Relaxed structures from a DFT study of Al substituting for Ru at the coincidence interface of RuAl(110) with Ti(0001)

They can include metastable forms and reference structures, such as a clean host or a free molecule. Learned potentials proposed many of the starting structures, and made any amorphous part.

A periodic cell (Al61Ru59Ti72), relaxed in r2SCAN with the first 38 atoms held:
192
Lattice="8.9482 4.2182 0 -2.9827 12.6547 0 -0.1492 -0.9537 22.2344" pbc="T T T"
Ti 2.856 1.254 19.24
Ti 2.778 13.701 19.25
Ti -0.05 1.439 19.283
Ti -1.22 3.969 19.327
Ti 4.975 8.47 19.323
Ti 6.72 10.925 19.283
Ti 3.974 11.203 19.319
Ti 5.659 13.474 19.33
Ti 6.041 5.853 19.366
Ti 3.259 6.085 19.406
Ti 0.498 6.358 19.377
Ti 2.273 8.807 19.404
Ti -0.477 9.043 19.405
Ti 7.348 3.346 19.546
Ti 4.458 3.516 19.536
Ti 1.592 3.727 19.467
Ti 1.17 11.446 19.471
Ti -1.696 11.624 19.53
Ru 5.856 7.551 21.419
Ru 5.816 11.782 21.43
Ru -0.094 3.385 21.458
Ru 2.894 3.369 21.535
Ru -0.136 7.584 21.454
Ru 2.866 7.565 21.456
Ru -0.166 11.747 21.544
Ru 2.815 11.728 21.479
Ru -0.139 -0.886 21.566
Ru 5.859 3.344 21.566
Al 1.38 1.241 21.705
Al 4.337 1.221 21.696
Al -1.605 5.46 21.748
Al 4.301 13.88 21.736
Al 4.407 5.44 21.793
Al 7.379 5.45 21.752
Al 1.424 5.458 21.792
Al -1.681 9.682 21.786
Al 1.304 9.677 21.804
Al 4.324 9.673 21.759
Ru 0.036 2.192 1.52
Ru 3.008 2.187 1.503
Al 1.506 4.298 1.492
Al 4.513 4.292 1.528
Al 7.473 4.292 1.536
Ru 0.024 6.408 1.537
Ru 6.011 6.416 1.548
Al -1.489 8.507 1.496
Al 1.517 8.514 1.503
Al 4.506 8.517 1.497
Al 7.492 8.518 1.494
Ru 5.989 10.614 1.534
Al -1.461 12.731 1.519
Al 1.505 12.727 1.519
Al 4.482 12.722 1.497
Ru 2.99 14.823 1.516
Ru 5.962 14.828 1.541
Ru 3.023 6.407 1.561
Ru 0.002 10.613 1.561
Ru 3.001 10.624 1.554
Ru 0.047 0.068 3.587
Al 1.52 2.183 3.643
Ru 0.024 4.296 3.618
Ru 2.981 4.296 3.58
Ru 5.989 4.29 3.627
Ru 0.018 8.508 3.609
Ru 3.014 8.509 3.616
Ru 5.998 8.511 3.621
Ru 0.023 12.724 3.627
Ru 2.999 12.73 3.629
Ru 5.977 12.725 3.615
Al 4.494 2.185 3.655
Al -1.466 6.402 3.666
Al 1.51 6.408 3.667
Al 4.515 6.402 3.68
Al 7.489 6.399 3.668
Al -1.477 10.61 3.671
Al 1.51 10.616 3.674
Al 4.497 10.618 3.669
Al 4.479 14.836 3.668
Al 4.407 4.293 5.608
Al 7.569 4.293 5.611
Al 1.54 4.298 5.727
Al -1.468 8.508 5.717
Al 1.512 8.516 5.715
Al 4.512 8.503 5.724
Al 7.5 8.505 5.725
Al -1.494 12.724 5.73
Al 1.497 12.736 5.728
Al 4.487 12.737 5.727
Ru 0.036 2.188 5.756
Ru 2.996 2.182 5.753
Ru 5.996 6.319 5.848
Ru 0.032 6.406 5.773
Ru 3.007 6.409 5.767
Ru 0.015 10.617 5.775
Ru 3.004 10.623 5.77
Ru 5.994 10.618 5.767
Ru 5.985 14.832 5.766
Ru 2.999 14.923 5.844
Al 4.396 2.061 7.843
Al 1.517 2.184 7.841
Al 5.988 4.297 7.79
Al 7.584 6.524 7.848
Ru 6.027 8.524 7.836
Ru 2.992 8.558 7.844
Ru 2.971 12.715 7.836
Ru 6.003 12.682 7.85
Ru -0.14 0.062 7.898
Ru 0.114 4.334 7.864
Ru 3.176 4.306 7.9
Al -1.43 6.393 7.891
Al 1.558 6.425 7.891
Al 4.437 6.53 7.868
Ru 0.024 8.512 7.855
Al -1.508 10.597 7.887
Al 1.481 10.627 7.895
Al 4.5 10.619 7.883
Ru -0.062 12.688 7.862
Al 4.559 14.712 7.865
Al 4.57 8.521 9.818
Al 7.556 8.503 9.84
Al 1.448 12.735 9.838
Al 4.426 12.708 9.822
Al 1.61 4.308 9.896
Al -1.471 8.491 9.88
Al 1.52 8.518 9.879
Al -1.558 12.717 9.889
Ru 6.038 6.389 10.003
Ru 2.962 14.864 9.989
Ru 0.046 2.204 10.058
Ru 2.985 2.17 10.054
Al 4.472 4.318 10.073
Al 7.505 4.275 10.067
Ru 3.064 6.485 10.127
Ru 5.941 14.76 10.124
Ru 0.065 6.385 10.198
Ru -0.014 10.634 10.212
Ru 2.986 10.626 10.176
Ru 6.008 10.592 10.172
Ti 4.402 2.039 12.076
Ti 1.507 2.192 12.106
Ti 7.567 6.563 12.082
Ti 4.706 6.726 12.102
Ti 4.278 14.508 12.072
Ti 6.368 9.193 12.231
Ti 3.618 9.382 12.217
Ti 5.388 11.878 12.233
Ti 2.623 12.096 12.238
Ti 0.204 4.719 12.278
Ti 1.906 6.994 12.312
Ti -0.829 7.292 12.344
Ti 0.916 9.743 12.321
Ti -1.841 10.039 12.286
Ti -0.142 12.359 12.258
Ti -0.026 -0.109 12.41
Ti 5.991 4.289 12.424
Ti 3.073 4.489 12.433
Ti 2.893 1.3 14.506
Ti 0.037 1.53 14.546
Ti 5.538 13.467 14.522
Ti 2.749 13.721 14.475
Ti -1.15 4.039 14.588
Ti 6.174 5.954 14.558
Ti 3.377 6.157 14.613
Ti 0.552 6.353 14.64
Ti 4.996 8.454 14.574
Ti 2.204 8.702 14.624
Ti -0.593 8.961 14.601
Ti 6.667 10.832 14.598
Ti 3.885 11.064 14.555
Ti 1.087 11.352 14.62
Ti 7.393 3.358 14.651
Ti 4.521 3.585 14.676
Ti 1.661 3.815 14.652
Ti -1.68 11.598 14.654
Ti 4.334 1.953 16.977
Ti 1.474 2.178 16.992
Ti 7.584 6.62 16.989
Ti 4.798 6.862 17.016
Ti -0.785 7.387 17.025
Ti 6.467 9.251 17.02
Ti 3.677 9.506 17.001
Ti 0.883 9.742 17.043
Ti -1.921 9.948 17.037
Ti 5.33 11.852 16.976
Ti 2.519 12.054 17.012
Ti 4.201 14.393 16.995
Ti -0.134 -0.193 17.107
Ti 5.98 4.259 17.12
Ti 3.144 4.496 17.131
Ti 0.332 4.758 17.085
Ti 2.008 7.127 17.065
Ti -0.292 12.257 17.07

A periodic cell (Al61Ru59Ti72), relaxed in r2SCAN with the first 38 atoms held:
192
Lattice="8.9482 4.2182 0 -2.9827 12.6547 0 -0.1492 -0.9537 22.2344" pbc="T T T"
Ti 2.856 1.254 19.24
Ti 2.778 13.701 19.25
Ti -0.05 1.439 19.283
Ti -1.22 3.969 19.327
Ti 4.975 8.47 19.323
Ti 6.72 10.925 19.283
Ti 3.974 11.203 19.319
Ti 5.659 13.474 19.33
Ti 6.041 5.853 19.366
Ti 3.259 6.085 19.406
Ti 0.498 6.358 19.377
Ti 2.273 8.807 19.404
Ti -0.477 9.043 19.405
Ti 7.348 3.346 19.546
Ti 4.458 3.516 19.536
Ti 1.592 3.727 19.467
Ti 1.17 11.446 19.471
Ti -1.696 11.624 19.53
Ru 5.856 7.551 21.419
Ru 5.816 11.782 21.43
Ru -0.094 3.385 21.458
Ru 2.894 3.369 21.535
Ru -0.136 7.584 21.454
Ru 2.866 7.565 21.456
Ru -0.166 11.747 21.544
Ru 2.815 11.728 21.479
Ru -0.139 -0.886 21.566
Ru 5.859 3.344 21.566
Al 1.38 1.241 21.705
Al 4.337 1.221 21.696
Al -1.605 5.46 21.748
Al 4.301 13.88 21.736
Al 4.407 5.44 21.793
Al 7.379 5.45 21.752
Al 1.424 5.458 21.792
Al -1.681 9.682 21.786
Al 1.304 9.677 21.804
Al 4.324 9.673 21.759
Ru 0.041 2.201 1.519
Ru 3.008 2.183 1.505
Al 1.534 4.303 1.504
Al 4.501 4.294 1.528
Al 7.499 4.297 1.526
Ru 0.027 6.41 1.54
Ru 6.011 6.413 1.546
Al -1.475 8.515 1.497
Al 1.515 8.518 1.507
Al 4.507 8.52 1.498
Al 7.477 8.523 1.469
Ru 5.989 10.629 1.53
Al -1.476 12.735 1.541
Al 1.507 12.727 1.518
Al 4.478 12.726 1.492
Ru 2.992 14.831 1.514
Ru 5.965 14.83 1.54
Ru 3.025 6.415 1.56
Ru 0.002 10.626 1.565
Ru 3.003 10.617 1.554
Ru 0.028 0.079 3.633
Ru 0.004 4.308 3.569
Ru 3.014 4.299 3.62
Ru 6.02 4.296 3.587
Ru 0.027 8.514 3.618
Ru 3.014 8.515 3.625
Ru 5.995 8.523 3.612
Ru 0.022 12.738 3.634
Ru 3.001 12.733 3.621
Ru 5.984 12.732 3.608
Al 1.525 2.194 3.653
Al 4.492 2.191 3.654
Al -1.469 6.416 3.664
Al 1.527 6.41 3.677
Al 4.508 6.408 3.68
Al 7.495 6.411 3.656
Al -1.478 10.624 3.674
Al 1.511 10.623 3.675
Al 4.502 10.625 3.669
Al 4.494 14.838 3.658
Al 1.433 4.304 5.592
Al 4.599 4.303 5.609
Al 7.464 4.302 5.739
Al -1.47 8.527 5.717
Al 1.529 8.513 5.73
Al 4.517 8.514 5.725
Al 7.515 8.528 5.715
Al -1.478 12.746 5.737
Al 1.502 12.748 5.726
Al 4.504 12.737 5.716
Ru 0.025 2.194 5.755
Ru 3.007 2.278 5.835
Ru 0.031 6.422 5.771
Ru 6.007 6.421 5.762
Ru 0.022 10.631 5.773
Ru 3.011 10.626 5.77
Ru 6.001 10.635 5.772
Ru 3.01 14.846 5.757
Ru 5.985 14.85 5.77
Ru 3.018 6.325 5.862
Al 1.433 2.074 7.841
Al 4.567 2.08 7.846
Al 3.027 4.307 7.768
Al 7.498 6.419 7.846
Ru 3.039 8.54 7.845
Ru 6.083 8.566 7.845
Ru 3.013 12.7 7.835
Ru 5.993 12.746 7.849
Ru -0.047 0.049 7.881
Ru 0.212 4.321 7.878
Ru 5.847 4.307 7.904
Al -1.416 6.44 7.893
Al 1.467 6.546 7.894
Al 4.605 6.541 7.87
Ru 0.009 8.573 7.857
Al -1.498 10.645 7.896
Al 1.514 10.636 7.89
Al 4.532 10.629 7.887
Ru -0.005 12.73 7.852
Al 4.468 14.835 7.872
Al 4.583 8.54 9.831
Al 1.558 8.559 9.841
Al 4.457 12.737 9.843
Al 1.457 12.758 9.831
Al 7.435 4.306 9.925
Al -1.483 8.534 9.888
Al 7.61 8.541 9.851
Al -1.519 12.752 9.87
Ru 2.994 2.266 9.975
Al 1.543 4.357 10.033
Ru 0.047 2.209 10.053
Al 4.556 4.343 10.066
Ru 3.071 6.46 10.063
Ru 6.05 6.474 10.073
Ru 2.968 14.818 10.079
Ru 0.087 6.475 10.162
Ru 3.015 10.632 10.173
Ru 6.026 10.61 10.18
Ru 0.007 10.666 10.21
Ru 5.949 14.821 10.176
Ti 4.384 2.027 12.056
Ti 1.511 2.185 12.069
Ti 7.566 6.562 12.112
Ti 4.692 6.729 12.131
Ti 1.886 6.945 12.2
Ti 6.331 9.128 12.22
Ti 3.614 9.434 12.246
Ti 2.605 12.121 12.216
Ti 4.277 14.468 12.177
Ti -0.032 -0.117 12.328
Ti -0.859 7.242 12.34
Ti 0.894 9.689 12.284
Ti -1.857 10.008 12.309
Ti 5.378 11.843 12.258
Ti -0.174 12.319 12.262
Ti 6.014 4.278 12.43
Ti 3.089 4.464 12.421
Ti 0.193 4.69 12.382
Ti 2.889 1.286 14.486
Ti 0.043 1.513 14.521
Ti 2.721 13.705 14.501
Ti -1.175 4.024 14.619
Ti 6.151 5.941 14.57
Ti 3.347 6.145 14.598
Ti 0.559 6.352 14.634
Ti 4.987 8.455 14.594
Ti 2.189 8.667 14.598
Ti -0.602 8.946 14.603
Ti 6.661 10.796 14.592
Ti 3.865 11.081 14.568
Ti 1.085 11.312 14.594
Ti -1.712 11.586 14.644
Ti 5.543 13.437 14.553
Ti 7.409 3.37 14.654
Ti 4.535 3.571 14.665
Ti 1.667 3.782 14.657
Ti 4.326 1.956 16.98
Ti 1.467 2.166 16.99
Ti 7.584 6.606 16.99
Ti 4.792 6.858 17.015
Ti -0.793 7.38 17.021
Ti 6.463 9.246 17.028
Ti 3.666 9.5 17.004
Ti 0.883 9.732 17.037
Ti -1.92 9.949 17.043
Ti 5.33 11.842 16.98
Ti 2.512 12.052 17.011
Ti 4.199 14.39 17.003
Ti -0.133 -0.193 17.1
Ti 5.976 4.248 17.127
Ti 3.147 4.496 17.125
Ti 0.331 4.754 17.094
Ti 2.006 7.124 17.053
Ti -0.29 12.249 17.062

A periodic cell (Al61Ru59Ti72), relaxed in r2SCAN with the first 38 atoms held:
192
Lattice="8.9482 4.2182 0 -2.9827 12.6547 0 -0.1492 -0.9537 22.2344" pbc="T T T"
Ti 2.856 1.254 19.24
Ti 2.778 13.701 19.25
Ti -0.05 1.439 19.283
Ti -1.22 3.969 19.327
Ti 4.975 8.47 19.323
Ti 6.72 10.925 19.283
Ti 3.974 11.203 19.319
Ti 5.659 13.474 19.33
Ti 6.041 5.853 19.366
Ti 3.259 6.085 19.406
Ti 0.498 6.358 19.377
Ti 2.273 8.807 19.404
Ti -0.477 9.043 19.405
Ti 7.348 3.346 19.546
Ti 4.458 3.516 19.536
Ti 1.592 3.727 19.467
Ti 1.17 11.446 19.471
Ti -1.696 11.624 19.53
Ru 5.856 7.551 21.419
Ru 5.816 11.782 21.43
Ru -0.094 3.385 21.458
Ru 2.894 3.369 21.535
Ru -0.136 7.584 21.454
Ru 2.866 7.565 21.456
Ru -0.166 11.747 21.544
Ru 2.815 11.728 21.479
Ru -0.139 -0.886 21.566
Ru 5.859 3.344 21.566
Al 1.38 1.241 21.705
Al 4.337 1.221 21.696
Al -1.605 5.46 21.748
Al 4.301 13.88 21.736
Al 4.407 5.44 21.793
Al 7.379 5.45 21.752
Al 1.424 5.458 21.792
Al -1.681 9.682 21.786
Al 1.304 9.677 21.804
Al 4.324 9.673 21.759
Ru 0.036 2.196 1.522
Ru 3.002 2.178 1.502
Al 1.523 4.293 1.516
Al 4.486 4.287 1.518
Al 7.484 4.289 1.536
Ru 0.025 6.393 1.542
Ru 6.01 6.407 1.548
Al -1.485 8.503 1.5
Al 1.505 8.507 1.503
Al 4.511 8.513 1.493
Al 7.491 8.516 1.494
Ru 3.001 10.61 1.55
Ru 5.987 10.621 1.535
Al -1.487 12.727 1.53
Al 1.521 12.723 1.495
Al 4.482 12.72 1.497
Ru 2.991 14.827 1.513
Ru 5.962 14.82 1.542
Ru 3.021 6.405 1.559
Ru 0 10.611 1.563
Ru 0.017 0.066 3.626
Al 4.489 2.174 3.643
Ru 0.028 4.284 3.625
Ru 3.002 4.286 3.63
Ru 5.959 4.286 3.587
Ru 0.011 8.501 3.617
Ru 3.007 8.503 3.608
Ru 5.998 8.506 3.614
Ru 0.045 12.712 3.579
Ru 3.003 12.715 3.62
Ru 5.977 12.722 3.624
Al 1.518 2.173 3.653
Al -1.468 6.395 3.666
Al 1.514 6.396 3.67
Al 4.501 6.401 3.67
Al 7.495 6.394 3.669
Al -1.492 10.609 3.681
Al 1.513 10.601 3.672
Al 4.497 10.61 3.669
Al 4.485 14.831 3.667
Al 7.38 4.283 5.61
Al -1.385 12.72 5.598
Al 1.527 4.277 5.736
Al 4.516 4.285 5.739
Al -1.482 8.511 5.731
Al 1.516 8.499 5.713
Al 4.496 8.506 5.712
Al 7.499 8.494 5.724
Al 1.484 12.714 5.72
Al 4.483 12.728 5.729
Ru 0.028 2.093 5.839
Ru 3.01 2.177 5.755
Ru 0.027 6.392 5.771
Ru 3.01 6.393 5.77
Ru 5.987 6.398 5.762
Ru 0.018 10.601 5.772
Ru 2.999 10.608 5.773
Ru 5.989 10.616 5.768
Ru 2.99 14.823 5.757
Ru 5.978 14.915 5.859
Al 0.004 0.068 7.766
Al 4.486 2.168 7.844
Al 1.603 2.293 7.845
Al 7.417 6.509 7.848
Ru 3.005 8.496 7.843
Ru 5.986 8.543 7.833
Ru 2.919 12.674 7.848
Ru 5.959 12.7 7.849
Ru 0.06 4.293 7.856
Ru 3.084 4.318 7.884
Ru 6.139 4.281 7.907
Al -1.459 6.385 7.886
Al 1.551 6.378 7.896
Al 4.531 6.407 7.875
Ru 0.042 8.451 7.857
Al -1.413 10.479 7.889
Al 1.472 10.582 7.893
Al 4.469 10.611 7.888
Ru -0.154 12.702 7.876
Al 4.391 14.699 7.863
Al -1.501 8.449 9.839
Al 4.539 8.497 9.835
Al 7.545 8.482 9.831
Al 1.397 12.7 9.849
Al 4.421 12.692 9.838
Al 1.579 4.274 9.879
Al 4.547 4.284 9.93
Al 1.535 8.476 9.888
Ru 0.041 2.115 9.987
Al -1.49 12.672 10.024
Ru 5.937 14.792 10.044
Ru 2.988 2.166 10.057
Al 7.422 4.253 10.069
Ru 6.036 6.434 10.082
Ru 2.955 14.774 10.068
Ru 0.046 6.348 10.204
Ru 3.057 6.426 10.17
Ru -0.028 10.548 10.165
Ru 2.968 10.611 10.188
Ru 5.982 10.59 10.172
Ti 4.403 2.036 12.114
Ti 1.513 2.195 12.073
Ti 7.581 6.567 12.068
Ti -1.831 10.083 12.142
Ti 4.3 14.527 12.111
Ti 4.716 6.769 12.187
Ti 6.388 9.159 12.209
Ti 3.633 9.416 12.244
Ti 2.675 12.16 12.218
Ti 0.232 4.761 12.279
Ti 1.925 7.021 12.344
Ti -0.819 7.336 12.31
Ti 0.946 9.794 12.326
Ti 5.387 11.82 12.275
Ti -0.049 -0.089 12.403
Ti 5.975 4.303 12.437
Ti 3.087 4.514 12.356
Ti -0.125 12.372 12.352
Ti 2.882 1.322 14.528
Ti 0.06 1.544 14.537
Ti 5.57 13.491 14.495
Ti 2.76 13.731 14.498
Ti 1.683 3.833 14.62
Ti -1.14 4.037 14.577
Ti 6.198 5.967 14.57
Ti 3.377 6.155 14.62
Ti 0.547 6.38 14.645
Ti 5.01 8.486 14.587
Ti 2.213 8.713 14.632
Ti -0.604 8.989 14.564
Ti 6.696 10.824 14.597
Ti 3.875 11.089 14.575
Ti 1.123 11.378 14.635
Ti -1.69 11.576 14.628
Ti 7.377 3.38 14.667
Ti 4.515 3.614 14.676
Ti 4.343 1.961 16.979
Ti 1.472 2.195 16.992
Ti 7.589 6.619 16.991
Ti 4.802 6.866 17.022
Ti -0.781 7.399 17.021
Ti 6.474 9.256 17.017
Ti 3.678 9.511 17.005
Ti 0.882 9.743 17.041
Ti -1.922 9.95 17.015
Ti 5.335 11.857 16.975
Ti 2.517 12.059 17.021
Ti 4.21 14.392 16.995
Ti -0.126 -0.183 17.098
Ti 5.977 4.261 17.127
Ti 3.144 4.498 17.125
Ti 0.335 4.768 17.077
Ti 2.013 7.133 17.075
Ti -0.295 12.257 17.075

A periodic cell (Al61Ru59Ti72), relaxed in r2SCAN with the first 38 atoms held:
192
Lattice="8.9482 4.2182 0 -2.9827 12.6547 0 -0.1492 -0.9537 22.2344" pbc="T T T"
Ti 2.856 1.254 19.24
Ti 2.778 13.701 19.25
Ti -0.05 1.439 19.283
Ti -1.22 3.969 19.327
Ti 4.975 8.47 19.323
Ti 6.72 10.925 19.283
Ti 3.974 11.203 19.319
Ti 5.659 13.474 19.33
Ti 6.041 5.853 19.366
Ti 3.259 6.085 19.406
Ti 0.498 6.358 19.377
Ti 2.273 8.807 19.404
Ti -0.477 9.043 19.405
Ti 7.348 3.346 19.546
Ti 4.458 3.516 19.536
Ti 1.592 3.727 19.467
Ti 1.17 11.446 19.471
Ti -1.696 11.624 19.53
Ru 5.856 7.551 21.419
Ru 5.816 11.782 21.43
Ru -0.094 3.385 21.458
Ru 2.894 3.369 21.535
Ru -0.136 7.584 21.454
Ru 2.866 7.565 21.456
Ru -0.166 11.747 21.544
Ru 2.815 11.728 21.479
Ru -0.139 -0.886 21.566
Ru 5.859 3.344 21.566
Al 1.38 1.241 21.705
Al 4.337 1.221 21.696
Al -1.605 5.46 21.748
Al 4.301 13.88 21.736
Al 4.407 5.44 21.793
Al 7.379 5.45 21.752
Al 1.424 5.458 21.792
Al -1.681 9.682 21.786
Al 1.304 9.677 21.804
Al 4.324 9.673 21.759
Ru 0.038 2.189 1.522
Ru 3.006 2.184 1.504
Al 1.518 4.298 1.501
Al 4.524 4.292 1.516
Al 7.48 4.293 1.548
Ru 0.025 6.41 1.54
Ru 6.013 6.413 1.546
Al -1.484 8.511 1.501
Al 1.509 8.513 1.507
Al 4.485 8.517 1.472
Al 7.5 8.519 1.48
Ru 5.987 10.622 1.532
Al -1.478 12.729 1.541
Al 1.496 12.724 1.515
Al 4.488 12.726 1.494
Ru 2.991 14.825 1.514
Ru 5.962 14.835 1.544
Ru 3.022 6.405 1.559
Ru 0 10.61 1.565
Ru 2.998 10.624 1.551
Ru 0.019 0.078 3.64
Al 4.497 2.178 3.646
Ru 0.03 4.297 3.608
Ru 3.038 4.292 3.577
Ru 5.994 4.291 3.635
Ru 0.018 8.503 3.628
Ru 2.999 8.514 3.616
Ru 5.965 8.521 3.558
Ru 0.013 12.726 3.63
Ru 2.999 12.726 3.613
Ru 5.986 12.724 3.618
Al 1.517 2.186 3.654
Al -1.46 6.402 3.674
Al 1.513 6.402 3.68
Al 4.506 6.406 3.671
Al 7.493 6.406 3.667
Al -1.484 10.616 3.675
Al 1.504 10.616 3.676
Al 4.489 10.625 3.668
Al 4.487 14.836 3.661
Al 1.621 4.295 5.588
Al 7.394 8.514 5.574
Al 4.485 4.298 5.737
Al -1.459 8.499 5.736
Al 1.509 8.501 5.736
Al 4.518 8.519 5.71
Al -1.489 12.739 5.74
Al 1.507 12.727 5.715
Al 4.484 12.734 5.713
Ru 3.007 2.184 5.754
Ru 0.024 2.273 5.84
Al 7.474 4.303 5.751
Ru 3.013 6.416 5.773
Ru 5.987 6.405 5.762
Ru 0.014 10.612 5.777
Ru 3.001 10.619 5.774
Ru 5.988 10.63 5.77
Ru 2.999 14.846 5.76
Ru 5.982 14.841 5.77
Ru 0.031 6.31 5.874
Al 0.059 4.279 7.71
Al 1.589 2.07 7.846
Ru 6.146 8.522 7.839
Ru 3.063 8.553 7.848
Ru 0.019 12.684 7.849
Ru 2.984 12.734 7.832
Ru 5.961 12.775 7.843
Ru -0.002 0.067 7.886
Al 4.464 2.178 7.853
Ru 2.879 4.31 7.884
Ru 5.928 4.268 7.89
Al 7.406 6.287 7.855
Al 4.505 6.412 7.869
Al -1.523 6.521 7.901
Al 1.604 6.526 7.913
Ru 0.034 8.524 7.881
Al -1.484 10.623 7.896
Al 1.524 10.613 7.899
Al 4.527 10.643 7.882
Al 4.465 14.856 7.875
Al 4.606 8.52 9.813
Al 1.456 12.737 9.849
Al 4.434 12.744 9.839
Al 4.477 4.317 9.929
Al 7.449 4.297 9.92
Al -1.519 8.535 9.86
Al 1.561 8.537 9.883
Al 7.528 8.526 9.936
Al -1.508 12.737 9.879
Ru 0.044 2.264 9.991
Al 1.61 4.341 10.012
Ru 2.98 2.185 10.057
Ru 6.035 6.435 10.072
Ru 3.06 6.488 10.136
Ru 2.953 14.822 10.093
Ru 0.039 6.427 10.152
Ru 0.003 10.61 10.214
Ru 3.019 10.631 10.171
Ru 6.012 10.616 10.157
Ru 5.945 14.826 10.168
Ti 4.402 2.02 12.106
Ti 1.498 2.193 12.075
Ti 7.573 6.561 12.096
Ti 4.713 6.756 12.169
Ti 3.616 9.388 12.211
Ti 5.4 11.857 12.244
Ti 2.641 12.13 12.227
Ti 4.285 14.48 12.154
Ti -0.038 -0.118 12.335
Ti 0.209 4.707 12.332
Ti 1.918 6.983 12.31
Ti -0.801 7.302 12.259
Ti 6.356 9.166 12.273
Ti 0.939 9.774 12.332
Ti -1.833 10.015 12.287
Ti -0.163 12.361 12.267
Ti 5.995 4.292 12.382
Ti 3.12 4.483 12.418
Ti 2.886 1.303 14.512
Ti 0.052 1.521 14.512
Ti 3.883 11.062 14.548
Ti 5.546 13.456 14.543
Ti 2.748 13.711 14.513
Ti 7.399 3.376 14.637
Ti 1.681 3.805 14.635
Ti -1.155 4.012 14.604
Ti 6.172 5.944 14.558
Ti 3.362 6.148 14.626
Ti 0.54 6.358 14.632
Ti 4.99 8.465 14.599
Ti 2.212 8.7 14.626
Ti -0.588 8.95 14.59
Ti 6.697 10.834 14.585
Ti 1.09 11.362 14.619
Ti -1.695 11.589 14.631
Ti 4.548 3.589 14.67
Ti 4.331 1.956 16.982
Ti 1.468 2.181 16.991
Ti 7.585 6.608 16.993
Ti 4.801 6.862 17.019
Ti -0.786 7.388 17.016
Ti 6.472 9.253 17.026
Ti 3.676 9.507 17.004
Ti 0.884 9.741 17.046
Ti -1.915 9.95 17.037
Ti 5.33 11.849 16.974
Ti 2.522 12.054 17.013
Ti 4.206 14.401 17.006
Ti -0.129 -0.19 17.094
Ti 5.979 4.255 17.12
Ti 3.148 4.493 17.128
Ti 0.339 4.763 17.085
Ti 2.007 7.13 17.064
Ti -0.291 12.258 17.065
